Relaxed point defects in In11N15C3 (P31m)

Each is one defect in a periodic cell, named by the atoms that it adds and removes. Nearby atoms may have rearranged, and its site needn't be the most stable one. Unless it was free, the lattice is the bulk crystal's, which may come from another functional.

One interstitial Ag atom (AgC9In33N45), relaxed in r2SCAN with the lattice free:
88
Lattice="9.2879 5.3624 0 -9.2879 5.3624 0 6.1919 0 13.9305" pbc="T T T"
In -3.086 1.795 0.015
In -6.193 3.589 0.015
In -0.012 3.57 0.015
In -6.193 7.138 0.015
In -0.012 7.157 0.015
In -3.086 8.932 0.015
Ag 3.095 5.364 0.084
N 3.094 1.789 2.105
N 0 3.575 2.105
N 6.192 3.577 2.105
N 0 7.152 2.105
N 6.192 7.15 2.105
N 3.094 8.939 2.105
N -3.097 5.364 2.23
N 9.287 5.364 2.244
N 3.095 5.364 2.276
In -1.008 1.745 2.811
In -4.103 3.621 2.805
In 2.068 3.584 2.834
In -7.275 5.364 2.811
In -1.084 5.364 2.805
In 5.15 5.364 2.834
In -4.103 7.106 2.805
In 2.068 7.143 2.834
In -1.008 8.982 2.811
N 5.146 1.811 4.993
N 2.054 3.56 5.003
N 8.242 3.553 5.001
N -1.007 5.364 4.993
N 5.178 5.364 5.003
N 11.378 5.364 5.001
N 2.054 7.168 5.003
N 8.242 7.174 5.001
N 5.146 8.916 4.993
In -3.097 5.364 5.591
In 3.095 5.364 5.621
In 9.287 5.364 5.593
In 3.099 1.788 5.671
In -0.003 3.579 5.671
In 6.19 3.573 5.671
In -0.003 7.148 5.671
In 6.19 7.155 5.671
In 3.099 8.939 5.671
N -3.097 5.364 7.788
N 3.095 5.364 7.805
N 9.287 5.364 7.799
N 3.096 1.791 7.864
N 0.001 3.578 7.864
N 6.189 3.577 7.864
N 0.001 7.149 7.864
N 6.189 7.15 7.864
N 3.096 8.936 7.864
In 8.26 3.585 8.449
In 11.34 5.364 8.449
In 8.26 7.142 8.449
In 5.168 1.774 8.464
In 2.071 3.589 8.475
In -1.05 5.364 8.464
In 5.144 5.364 8.475
In 2.071 7.138 8.475
In 5.168 8.953 8.464
N 5.221 1.682 10.589
N 8.293 3.641 10.592
N 2.123 3.68 10.598
N -1.156 5.364 10.589
N 5.039 5.364 10.598
N 11.276 5.364 10.592
N 2.123 7.047 10.598
N 8.293 7.086 10.592
N 5.221 9.045 10.589
C 5.093 1.904 11.74
C 1.988 3.447 11.747
C -0.9 5.364 11.74
C 5.309 5.364 11.747
C 1.988 7.28 11.747
C 5.093 8.823 11.74
C 8.204 3.487 11.755
C 11.453 5.364 11.755
C 8.204 7.24 11.755
N 4.98 2.098 12.987
N 1.864 3.23 12.987
N 8.134 3.366 13.025
N -0.676 5.364 12.987
N 5.558 5.364 12.987
N 11.594 5.364 13.025
N 8.134 7.361 13.025
N 1.864 7.497 12.987
N 4.98 8.629 12.987
